Relaxed structures: Fm-3m La(100) on I-42d CuGaSe2(101)

10 cells of La(100) on 4 of CuGaSe2(101), with [001] along [1-3-1]; the film is strained by +1.5% and −1.1% in the plane and +0.1% along its normal. The learned potential PET-MAD placed the film on the substrate, for up to three pairs of terminations. DFT then relaxed up to 6 Å on each side of the interface, with the rest of the substrate held and the rest of the film rigid, and the same atoms of each slab alone.

The strained slab of Fm-3m La(100) alone (La50), relaxed in r2SCAN+rVV10:
50
Lattice="8.3915 6.1885 0 -5.5943 12.3769 0 0 0 24" pbc="T T F"
La 2.851 2.943 7.111
La -0.79 3.577 7.115
La 7.051 6.05 7.115
La 3.404 6.676 7.127
La -0.224 7.304 7.121
La 3.966 10.376 7.133
La 0.333 11.012 7.111
La 4.518 14.109 7.112
La 0.893 14.722 7.142
La -3.302 11.619 7.15
La 0.764 1.426 9.522
La 4.956 4.485 9.495
La 1.311 5.136 9.502
La -2.312 5.743 9.495
La 5.541 8.208 9.521
La 1.86 8.856 9.529
La -1.763 9.446 9.513
La 2.434 12.578 9.508
La -1.19 13.162 9.52
La 2.987 16.282 9.538
La 2.85 2.956 12.021
La -0.786 3.575 12.021
La 7.046 6.051 12.021
La 3.41 6.67 12.021
La -0.226 7.288 12.021
La 3.969 10.383 12.021
La 0.333 11.001 12.021
La -3.303 11.62 12.021
La 4.529 14.096 12.021
La 0.892 14.715 12.021
La 0.758 1.394 14.737
La 4.953 4.489 14.737
La 1.317 5.107 14.737
La -2.319 5.726 14.737
La 5.513 8.202 14.737
La 1.877 8.821 14.737
La -1.76 9.439 14.737
La 2.436 12.534 14.737
La -1.2 13.152 14.737
La 2.995 16.247 14.737
La 2.851 2.931 17.082
La -0.786 3.55 17.082
La 7.046 6.025 17.082
La 3.41 6.644 17.082
La -0.226 7.263 17.082
La 3.97 10.357 17.082
La 0.333 10.976 17.082
La -3.303 11.595 17.082
La 4.529 14.07 17.082
La 0.893 14.689 17.082

The interface (Cu40Ga40La50Se80), relaxed in r2SCAN+rVV10:
210
Lattice="8.3915 6.1885 0 -5.5943 12.3769 0 0 0 50.4" pbc="T T F"
Se 1.018 7.855 7.195
Se 6.612 7.855 7.195
Se -1.78 14.043 7.195
Se 3.815 14.043 7.195
Cu -0.081 0.382 7.886
Cu -2.878 6.571 7.886
Cu 2.717 6.571 7.886
Cu -0.081 12.759 7.886
Cu -0.322 2.949 8.481
Cu -3.119 9.137 8.481
Cu 2.475 9.137 8.481
Cu -0.322 15.326 8.481
Se -1.294 5.226 8.778
Se 4.3 5.226 8.778
Se -4.092 11.415 8.778
Se 1.503 11.415 8.778
Ga 0.085 7.199 9.287
Ga 5.679 7.199 9.287
Ga -2.712 13.387 9.287
Ga 2.882 13.387 9.287
Se 1.42 2.841 10.032
Se -1.377 9.029 10.032
Se 4.217 9.029 10.032
Se 1.42 15.217 10.032
Ga 2.802 4.752 10.628
Ga 0.004 10.941 10.628
Ga 5.599 10.941 10.628
Ga 2.802 17.129 10.628
Se 1.395 6.607 11.267
Se 6.989 6.607 11.267
Se -1.402 12.796 11.267
Se 4.192 12.796 11.267
Cu -0.005 2.265 11.87
Cu -2.803 8.454 11.87
Cu 2.792 8.454 11.87
Cu -0.005 14.642 11.87
Se -1.377 4.126 12.494
Se 4.217 4.126 12.494
Se -4.174 10.314 12.494
Se 1.42 10.314 12.494
Cu 0 5.989 13.118
Cu 5.594 5.989 13.118
Cu -2.797 12.177 13.118
Cu 2.797 12.177 13.118
Se 1.399 1.654 13.722
Se -1.399 7.842 13.722
Se 4.196 7.842 13.722
Se 1.399 14.031 13.722
Ga 2.797 3.527 14.365
Ga 0 9.715 14.365
Ga 5.594 9.715 14.365
Ga 2.797 15.904 14.365
Se 1.377 5.39 14.989
Se 6.971 5.39 14.989
Se -1.42 11.579 14.989
Se 4.174 11.579 14.989
Ga 0 1.065 15.613
Ga -2.797 7.253 15.613
Ga 2.797 7.253 15.613
Ga 0 13.442 15.613
Se 1.399 9.126 16.256
Se 6.993 9.126 16.256
Se -1.399 15.315 16.256
Se 4.196 15.315 16.256
Cu 0 4.791 16.86
Cu 5.594 4.791 16.86
Cu -2.797 10.98 16.86
Cu 2.797 10.98 16.86
Se -1.377 6.654 17.484
Se 4.217 6.654 17.484
Se -4.174 12.843 17.484
Se 1.42 12.843 17.484
Cu 2.797 2.329 18.108
Cu 0 8.518 18.108
Cu 5.594 8.518 18.108
Cu 2.797 14.706 18.108
Se 1.399 4.183 18.712
Se -1.399 10.371 18.712
Se 4.196 10.371 18.712
Se 1.399 16.559 18.712
Ga 2.797 6.055 19.355
Ga 0 12.244 19.355
Ga 5.594 12.244 19.355
Ga 2.797 18.432 19.355
Se 1.377 7.919 19.979
Se 6.971 7.919 19.979
Se -1.42 14.107 19.979
Se 4.174 14.107 19.979
Ga 0 3.593 20.603
Ga -2.797 9.782 20.603
Ga 2.797 9.782 20.603
Ga 0 15.97 20.603
Se -1.399 5.466 21.246
Se 4.196 5.466 21.246
Se -4.196 11.655 21.246
Se 1.399 11.655 21.246
Cu 0 7.32 21.851
Cu 5.594 7.32 21.851
Cu -2.797 13.508 21.851
Cu 2.797 13.508 21.851
Se 1.42 2.994 22.474
Se -1.377 9.183 22.474
Se 4.217 9.183 22.474
Se 1.42 15.371 22.474
Cu 2.797 4.858 23.098
Cu 0 11.046 23.098
Cu 5.594 11.046 23.098
Cu 2.797 17.235 23.098
Se 1.399 6.711 23.703
Se 6.993 6.711 23.703
Se -1.399 12.9 23.703
Se 4.196 12.899 23.703
Ga 0 2.396 24.346
Ga -2.797 8.584 24.346
Ga 2.797 8.584 24.346
Ga 0 14.773 24.346
Se -1.42 4.259 24.97
Se 4.174 4.259 24.97
Se -4.217 10.447 24.97
Se 1.377 10.447 24.97
Ga 0 6.122 25.593
Ga 5.594 6.122 25.593
Ga -2.797 12.31 25.593
Ga 2.797 12.31 25.593
Se 1.363 1.771 26.26
Se -1.419 7.958 26.272
Se 4.172 7.973 26.254
Se 1.357 14.132 26.251
Cu 2.723 3.649 26.763
Cu -0.027 9.817 26.814
Cu 5.514 9.874 26.795
Cu 2.688 16.034 26.751
Se 1.447 5.543 27.442
Se 7.042 5.576 27.447
Se -1.364 11.702 27.448
Se 4.223 11.772 27.486
Cu 0.035 1.232 28.224
Cu 2.797 7.427 28.161
Cu 0.062 13.508 28.216
Cu -2.704 7.378 28.271
Se -1.373 15.396 28.519
Se 4.101 15.359 28.543
Se 6.897 9.215 28.629
Se 1.374 9.258 28.696
Ga -2.946 11.066 29.146
Ga -0.059 4.875 29.183
Ga 5.542 4.896 29.208
Ga 2.729 11.14 29.284
Se 4.08 6.64 30.094
Se -1.211 6.79 30.126
Se -4.111 12.981 30.07
Se 1.313 12.926 30.204
Ga 5.772 8.334 30.722
Ga -2.094 14.535 30.673
Ga 3.132 14.696 30.721
Se 1.349 4.07 30.999
Ga 0.911 8.39 30.983
Se -1.714 10.167 31
Se 4.214 10.614 31.144
Se 1.421 16.71 31.07
La -1.395 4.325 32.295
La -4.166 10.932 32.518
La 2.485 6.146 32.825
La 0.077 11.346 32.91
La 6.198 6.359 33.111
La -1.462 7.857 33.066
La 0.087 14.786 33.056
La 3.877 13.05 33.196
La 1.955 2.221 33.282
La 2.724 9.329 33.364
La 4.086 4.391 35.612
La -2.092 12.998 35.64
La -2.548 9.285 35.716
La 5.19 11.692 35.717
La 1.421 12.097 35.743
La 0.041 0.725 35.754
La 0.306 4.661 35.797
La 4.928 8.065 35.793
La 1.121 8.335 35.804
La 2.088 15.777 35.8
La 1.955 2.627 38.306
La 6.151 5.721 38.306
La 2.515 6.34 38.306
La -1.122 6.959 38.306
La 6.71 9.434 38.306
La 3.074 10.053 38.306
La -0.562 10.672 38.306
La -4.199 11.291 38.306
La 3.633 13.766 38.306
La -0.003 14.385 38.306
La -0.138 1.065 41.022
La 4.058 4.159 41.022
La 0.422 4.778 41.022
La 4.617 7.872 41.022
La 0.981 8.491 41.022
La -2.655 9.11 41.022
La 5.177 11.585 41.022
La 1.541 12.204 41.022
La -2.096 12.823 41.022
La 2.1 15.917 41.022
La 1.955 2.602 43.367
La 6.151 5.696 43.367
La 2.515 6.315 43.367
La -1.121 6.934 43.367
La 6.71 9.409 43.367
La 3.074 10.028 43.367
La -0.562 10.647 43.367
La -4.198 11.266 43.367
La 3.634 13.741 43.367
La -0.003 14.36 43.367
